Relaxed crystal structures

LaPt2Cd3 (P6/mmm), relaxed in r2SCAN:
{"group": "P6/mmm", "cell": {"a": 5.702, "c": 4.571}, "sites": [["La", "1a", 0, 0, 0], ["Pt", "2c", "1/3", "2/3", 0], ["Cd", "3g", 0.5, 0, 0.5]]}

LaPt2Au3 (P6/mmm), relaxed in r2SCAN:
{"group": "P6/mmm", "cell": {"a": 5.498, "c": 4.581}, "sites": [["La", "1a", 0, 0, 0], ["Pt", "2c", "1/3", "2/3", 0], ["Au", "3g", 0.5, 0, 0.5]]}

LaPt2Ag3 (P6/mmm), relaxed in r2SCAN:
{"group": "P6/mmm", "cell": {"a": 5.454, "c": 4.635}, "sites": [["La", "1a", 0, 0, 0], ["Pt", "2c", "1/3", "2/3", 0], ["Ag", "3g", 0.5, 0, 0.5]]}

LaPt2Cd2 (I4/mmm), relaxed in r2SCAN:
{"group": "I4/mmm", "cell": {"a": 4.108, "c": 13.014}, "sites": [["La", "2a", 0, 0, 0], ["Cd", "4d", 0, 0.5, 0.25], ["Pt", "4e", 0, 0, 0.3984]]}

LaPt2Hg2 (I4/mmm), relaxed in r2SCAN:
{"group": "I4/mmm", "cell": {"a": 4.144, "c": 13.063}, "sites": [["La", "2a", 0, 0, 0], ["Hg", "4d", 0, 0.5, 0.25], ["Pt", "4e", 0, 0, 0.4008]]}

LaPt2Cd2 (I4/mmm), relaxed in PBEsol:
{"group": "I4/mmm", "cell": {"a": 4.057, "c": 12.947}, "sites": [["La", "2a", 0, 0, 0], ["Cd", "4d", 0, 0.5, 0.25], ["Pt", "4e", 0, 0, 0.3989]]}

LaPt2CdIn (I-4m2), relaxed in PBEsol:
{"group": "I-4m2", "cell": {"a": 4.148, "c": 12.603}, "sites": [["La", "2a", 0, 0, 0], ["Cd", "2c", 0, 0.5, 0.25], ["In", "2d", 0, 0.5, 0.75], ["Pt", "4e", 0, 0, 0.3967]]}

LaPd2Pt2Cd4 (I4/mmm), relaxed in PBEsol:
{"group": "I4/mmm", "cell": {"a": 4.129, "c": 20.326}, "sites": [["La", "2a", 0, 0, 0], ["Pt", "4e", 0, 0, 0.4365], ["Pd", "4e", 0, 0, 0.251], ["Cd", "8g", 0, 0.5, 0.1561]]}

LaPt3Cd4 (P4/mmm), relaxed in PBEsol:
{"group": "P4/mmm", "cell": {"a": 4.159, "c": 9.849}, "sites": [["La", "1a", 0, 0, 0], ["Pt", "2h", 0.5, 0.5, 0.1312], ["Pt", "1b", 0, 0, 0.5], ["Cd", "4i", 0, 0.5, 0.3205]]}

LaMg4Pd2Pt2 (I4/mmm), relaxed in PBEsol:
{"group": "I4/mmm", "cell": {"a": 4.147, "c": 19.332}, "sites": [["La", "2a", 0, 0, 0], ["Pt", "4e", 0, 0, 0.4315], ["Pd", "4e", 0, 0, 0.2514], ["Mg", "8g", 0, 0.5, 0.1588]]}

LaPdPt2Au2 (Cmmm), relaxed in r2SCAN:
{"group": "Cmmm", "cell": {"a": 5.487, "b": 9.392, "c": 4.548}, "sites": [["La", "2a", 0, 0, 0], ["Pt", "4i", 0, 0.3399, 0], ["Pd", "2c", 0.5, 0, 0.5], ["Au", "4f", 0.25, 0.25, 0.5]]}

LaPtAuCd2 (I4mm), relaxed in r2SCAN:
{"group": "I4mm", "cell": {"a": 4.144, "c": 13.233}, "sites": [["La", "2a", 0, 0, 0], ["Cd", "4b", 0, 0.5, 0.2646], ["Pt", "2a", 0, 0, 0.4112], ["Au", "2a", 0, 0, 0.6152]]}

LaPt2CdIn (I-4m2), relaxed in r2SCAN:
{"group": "I-4m2", "cell": {"a": 4.202, "c": 12.629}, "sites": [["La", "2a", 0, 0, 0], ["Cd", "2c", 0, 0.5, 0.25], ["In", "2d", 0, 0.5, 0.75], ["Pt", "4e", 0, 0, 0.3958]]}
